Relaxed structures from a DFT study of these cases:
- a top Fe atom (originally bonded to 5 O) carrying 3 acac (the surface has 3 H on its O atoms) on bare α-Fe2O3(01-12)
- a top Fe atom (originally bonded to 5 O) carrying 2 acac (the surface has 2 H on its O atoms) on bare α-Fe2O3(01-12)
- the etch reaction 1/2 Fe2O3(s) + 3 Hacac(g) → Fe(acac)3(g) + 1.5 H2O(g) of bulk Fe2O3 (R-3c)
- the reaction Fe(acac)2* + Hacac(g) → Fe(acac)3* + H* (on O) at a top Fe atom (originally bonded to 5 O) on bare α-Fe2O3(01-12)
- the reaction Fe(acac)3* + 3 H* (on O) → Fe vacancy holding 3 H + Fe(acac)3(g) at a top Fe atom (originally bonded to 5 O) on bare α-Fe2O3(01-12)
- the reaction Fe* + 3 Hacac(g) → Fe vacancy holding 3 H + Fe(acac)3(g) at a top Fe atom (originally bonded to 5 O) on bare α-Fe2O3(01-12)

They can include metastable forms and reference structures, such as a clean host or a free molecule. Learned potentials proposed many of the starting structures, and made any amorphous part.

A slab (Fe59H3O90, net moment 5 μB), relaxed in r2SCAN+rVV10 with the first 50 atoms held:
152
Lattice="11.3597 0 0 0.7456 11.8824 0 0 0 30" pbc="T T F"
O 6.756 0.322 6.004
O 8.846 2.264 6
O 2.361 2.699 6.004
O 4.451 4.641 6
O 9.326 5.075 6.004
O 11.416 7.017 6
O 4.932 7.452 6.004
O 7.021 9.393 6
O 11.896 9.828 6.004
O 2.627 11.77 6
Fe 8.543 0.451 6.428
Fe 1.007 1.45 6.427
Fe 4.148 2.827 6.428
Fe 7.972 3.827 6.427
Fe 11.113 5.204 6.428
Fe 3.577 6.203 6.427
Fe 6.718 7.58 6.428
Fe 10.542 8.58 6.427
Fe 2.323 9.957 6.428
Fe 6.147 10.956 6.427
O 10.634 0.677 7.007
O 4.448 0.952 7.003
O 6.24 3.054 7.007
O 11.413 3.328 7.003
O 1.845 5.43 7.007
O 7.018 5.705 7.003
O 8.81 7.807 7.007
O 2.623 8.081 7.003
O 4.415 10.183 7.007
O 9.588 10.458 7.003
Fe 2.974 0.043 7.816
Fe 6.285 1.32 7.816
Fe 9.939 2.419 7.816
Fe 1.891 3.697 7.816
Fe 5.544 4.796 7.816
Fe 8.855 6.073 7.816
Fe 1.149 7.172 7.816
Fe 4.461 8.45 7.816
Fe 8.114 9.549 7.816
Fe 11.426 10.826 7.816
O 8.187 1.076 8.26
O 1.725 1.498 8.261
O 3.792 3.453 8.26
O 8.69 3.874 8.261
O 10.757 5.829 8.26
O 4.295 6.251 8.261
O 6.363 8.206 8.26
O 11.26 8.627 8.261
O 1.968 10.582 8.26
O 6.865 11.004 8.261
O 5.61 1.513 9.611
O 10.473 1.963 9.609
O 1.211 3.892 9.608
O 6.078 4.332 9.607
O 8.177 6.272 9.61
O 1.677 6.708 9.608
O 3.778 8.642 9.603
O 8.645 9.084 9.608
O 10.745 11.023 9.605
O 4.256 11.465 9.608
Fe 8.845 0.629 9.985
Fe 1.001 1.805 9.987
Fe 4.458 3.013 9.982
Fe 7.959 4.191 9.986
Fe 11.419 5.393 9.985
Fe 3.558 6.571 9.982
Fe 7.028 7.773 9.988
Fe 10.521 8.95 9.985
Fe 2.635 10.138 9.984
Fe 6.14 11.307 9.988
O 9.869 4.552 10.749
O 3.708 4.806 10.747
O 6.27 9.551 10.74
O 1.138 0.05 10.752
O 2.909 2.167 10.75
O 8.097 2.428 10.764
O 5.473 6.924 10.751
O 10.669 7.187 10.755
O 1.081 9.3 10.754
O 8.046 11.668 10.763
Fe 3.072 0.406 11.511
Fe 6.537 1.575 11.518
Fe 10.034 2.799 11.487
Fe 2.151 3.966 11.512
Fe 5.623 5.165 11.506
Fe 9.103 6.368 11.526
Fe 1.215 7.541 11.519
Fe 4.736 8.705 11.535
Fe 8.187 9.901 11.549
Fe 11.688 11.084 11.528
O 4.946 0.25 11.903
O 9.798 0.715 11.88
O 0.541 2.642 11.901
O 5.407 3.079 11.892
O 7.502 5.027 11.888
O 1.002 5.459 11.897
O 3.1 7.393 11.886
O 7.965 7.854 11.92
O 10.081 9.775 11.895
O 3.583 10.21 11.885
O 2.337 0.72 13.238
O 9.275 3.084 13.244
O 2.82 3.52 13.235
O 4.886 5.469 13.225
O 9.778 5.861 13.241
O 11.848 7.852 13.241
O 1.004 10.684 13.243
O 7.179 1.094 13.292
O 5.38 8.277 13.261
O 7.427 10.176 13.256
Fe 9.108 1.033 13.624
Fe 1.087 2.173 13.696
Fe 4.713 3.276 13.671
Fe 8.052 4.604 13.675
Fe 11.68 5.646 13.69
Fe 3.625 6.897 13.66
Fe 10.554 9.27 13.704
Fe 2.904 10.448 13.657
Fe 6.317 11.598 13.671
Fe 7.35 8.203 13.777
O 9.945 11.117 14.426
O 10.96 1.28 14.505
O 4.818 1.531 14.481
O 6.574 3.686 14.474
O 0.376 3.914 14.507
O 2.16 6.011 14.491
O 7.342 6.352 14.511
O 9.172 8.318 14.465
O 2.92 8.692 14.482
O 4.763 10.79 14.491
H 9.125 10.917 14.899
Fe 4.874 8.87 15.045
Fe 3.101 0.762 15.06
Fe 6.827 1.862 15.075
Fe 10.006 3.155 15.091
Fe 2.478 4.143 15.078
Fe 5.624 5.543 15.052
Fe 9.421 6.517 15.081
Fe 1.194 7.907 15.069
Fe 12.05 11.291 15.075
O 8.623 1.91 15.503
O 2.195 2.321 15.486
O 4.272 4.266 15.477
O 9.124 4.706 15.516
O 11.22 6.642 15.497
O 4.675 7.057 15.486
O 11.685 9.482 15.482
O 2.465 11.411 15.505
O 6.671 8.99 15.652
H 6.945 9.916 15.749
O 6.462 0.076 15.813
H 7.94 11.709 16.39
